Relaxed point defects in GaAl2O5 (Pnnm)

Each is one defect in a periodic cell, named by the atoms that it adds and removes. Nearby atoms may have rearranged, and its site needn't be the most stable one. Unless it was free, the lattice is the bulk crystal's, which may come from another functional.

Cr in place of one Ga atom (Al16CrGa7O40, atomic moments summing to 0.9 μB), loosely relaxed in r2SCAN:
64
Lattice="7.8383 0 5.8747 -7.8383 0 5.8747 0 -8.3445 5.8747" pbc="T T T"
Al -2.334 -1.633 2.947
O 0.951 -0.727 2.944
O -1.403 -1.31 4.369
O 2.335 -3.003 4.527
O 0.521 -5.214 4.846
Cr 1.51 -6.175 5.702
Al -1.203 -5.306 5.849
O -0.506 -7.115 5.902
O -3.163 -3.175 5.899
Al 1.267 -2.72 5.944
Ga -1.62 -2.227 5.95
O 0.694 -1.036 5.913
O -0.346 -3.579 6.198
O 1.487 -6.924 7.345
O -2.339 -5.293 7.268
Al -3.906 -4.119 7.339
O 2.374 -3.02 7.298
Al -0.001 -8.308 7.362
Al 3.876 -4.202 7.404
O -5.37 -2.842 7.374
O 6.405 -1.268 7.375
O -1.543 -1.158 7.438
O -3.876 -7.619 8.491
Ga -2.298 -6.395 8.711
O -0.872 -7.49 8.807
O -4.656 -5.172 8.778
O 4.617 -3.135 8.801
Ga 2.33 -1.92 8.762
O 0.861 -0.864 8.799
O 3.937 -0.718 8.757
O 3.912 -7.6 8.915
Al 2.342 -6.685 8.87
Ga 5.541 -6.404 8.945
O 3.181 -5.16 8.889
O -3.213 -3.144 8.89
Ga -5.519 -1.906 8.932
Al -2.366 -1.618 8.886
O -3.926 -0.713 9.09
Al -0.01 -8.335 10.311
O -6.052 -7.358 10.288
O 1.38 -7 10.279
O -2.567 -5.53 10.312
Al -3.967 -4.202 10.273
Al 3.918 -4.117 10.335
O 2.44 -2.855 10.325
O -1.413 -1.302 10.311
Al 0.025 -0.049 10.299
O 5.47 -5.271 10.37
O -4.859 -5.227 11.749
O -0.082 -4.887 11.726
O -0.789 -7.359 11.766
Ga 1.544 -5.99 11.779
Al -1.658 -5.854 11.765
O 3.031 -4.979 11.783
O -3.105 -3.416 11.774
Al 1.582 -2.492 11.795
Ga -1.643 -2.34 11.792
O 0.752 -0.955 11.798
O -0.019 -3.428 11.851
Al -0.036 -8.331 13.245
O -2.549 -5.515 13.226
O 1.357 -7.007 13.28
Al 2.412 -6.73 14.618
O -0.824 -7.453 14.795

Cr in place of one Ga atom (Al16CrGa7O40, charge +2, atomic moments summing to 0.9 μB), loosely relaxed in r2SCAN:
64
Lattice="7.8383 0 5.8747 -7.8383 0 5.8747 0 -8.3445 5.8747" pbc="T T T"
Al -0.054 -0.059 1.465
O 0.979 -0.71 2.886
Al -2.292 -1.657 2.963
O -1.286 -1.363 4.343
O 2.517 -2.884 4.432
O -0.041 -4.853 5.772
O -0.653 -7.265 5.851
Cr 1.335 -6.042 5.863
Al -1.689 -5.829 5.862
O 2.723 -5.106 5.876
O -2.955 -3.412 5.857
Al 1.663 -2.452 5.883
Ga -1.565 -2.283 5.875
O 0.829 -0.933 5.895
O 0.076 -3.415 6.009
O 1.365 -6.892 7.345
O -2.52 -5.497 7.327
Al -3.917 -4.156 7.322
O -5.249 -2.783 7.285
O 2.59 -2.838 7.301
O 6.378 -1.309 7.344
Al 3.973 -4.135 7.444
O -1.383 -1.294 7.384
O -3.968 -7.652 8.622
O 3.868 -7.66 8.576
O -0.898 -7.544 8.788
Al 2.344 -6.671 8.841
Ga -2.377 -6.524 8.815
Ga 5.464 -6.529 8.789
O -4.73 -5.118 8.781
O 3.123 -5.122 8.796
O -3.102 -3.206 8.8
Ga -5.458 -1.841 8.81
Ga 2.379 -1.848 8.825
Al -2.298 -1.662 8.812
O 0.99 -0.698 8.83
O 4.732 -3.197 8.857
O -3.869 -0.706 9.019
O 3.969 -0.716 8.988
O 1.404 -7 10.245
Al -3.906 -4.154 10.176
Al 0.028 -8.322 10.284
O -6.346 -6.965 10.302
O -2.679 -5.589 10.342
O 5.237 -5.568 10.307
Al 3.899 -4.175 10.297
O 2.486 -2.866 10.318
O -1.361 -1.399 10.257
Al -0.034 -0.084 10.28
O -0.096 -4.859 11.536
O -0.807 -7.372 11.722
Ga 1.509 -5.963 11.735
Al -1.655 -5.852 11.728
O -3.085 -3.463 11.734
O 2.994 -4.957 11.76
Al 1.595 -2.499 11.764
Ga -1.623 -2.39 11.758
O 0.79 -0.938 11.762
O 0 -3.453 11.939
Al 0 -8.302 13.207
O -2.552 -5.498 13.178
O 1.286 -6.908 13.266
Al 2.33 -6.67 14.614
O -0.907 -7.56 14.735

Cr in place of one Ga atom (Al16CrGa7O40, charge -3), loosely relaxed in r2SCAN:
64
Lattice="7.8383 0 5.8747 -7.8383 0 5.8747 0 -8.3445 5.8747" pbc="T T T"
Al -0.266 -0.059 1.47
O 0.511 -1.106 2.86
Al -2.89 -1.063 3.026
Al 0.059 -0.064 4.313
O -1.708 -0.961 4.396
O 2.198 -3.134 4.475
O 0.803 -5.217 5.799
O -0.674 -7.198 5.891
Al -1.115 -5.253 5.885
O -0.538 -3.414 5.906
O 4.527 -3.281 5.892
O -3.372 -3.074 5.886
Al 1.144 -2.797 5.884
Ga -1.831 -2.066 5.888
O 0.613 -1.079 5.887
O 1.938 -7.176 7.281
O -2.156 -5.077 7.31
Al -3.944 -4.139 7.328
O -5.752 -3.217 7.274
O 2.19 -3.162 7.296
O 5.997 -1.057 7.397
O -1.712 -0.947 7.374
Al 3.92 -4.087 7.53
Al 0.059 -0.061 7.46
O -4.662 -0.728 8.539
O -3.117 -7.505 8.696
Al -2.893 -1.05 8.745
Al -4.854 -7.203 8.76
O -0.454 -7.23 8.777
Ga -1.945 -6.142 8.781
O -4.52 -5.289 8.803
O 3.321 -5.296 8.846
O -3.423 -2.949 8.77
Ga -5.792 -2.134 8.765
Al 2.983 -7.194 8.881
Ga 5.895 -6.149 8.879
O 4.434 -2.967 8.878
Ga 2.031 -2.144 8.867
O 0.505 -1.109 8.909
O 4.72 -7.508 9.002
O 3.18 -0.754 9.037
Al -3.924 -4.081 10.121
O 1.807 -7.418 10.222
O -2.257 -5.094 10.272
O 5.686 -5.072 10.339
Al 3.899 -4.139 10.32
O -1.84 -1.072 10.251
Al -0.273 -0.067 10.307
O -5.847 -7.24 10.371
O 2.082 -3.216 10.367
Cr -5.834 -6.315 11.744
O -0.519 -7.272 11.757
Ga 1.977 -6.446 11.758
O 0.079 -5.929 11.753
O -4.469 -5.425 11.752
O 3.281 -5.218 11.76
Al -1.394 -4.89 11.764
O -0.511 -3.375 11.773
Al 1.146 -2.694 11.762
Ga -1.916 -2.082 11.766
O 0.518 -1.01 11.76
O -2.264 -5.119 13.25
O 1.799 -7.408 13.298
O -0.449 -7.23 14.754
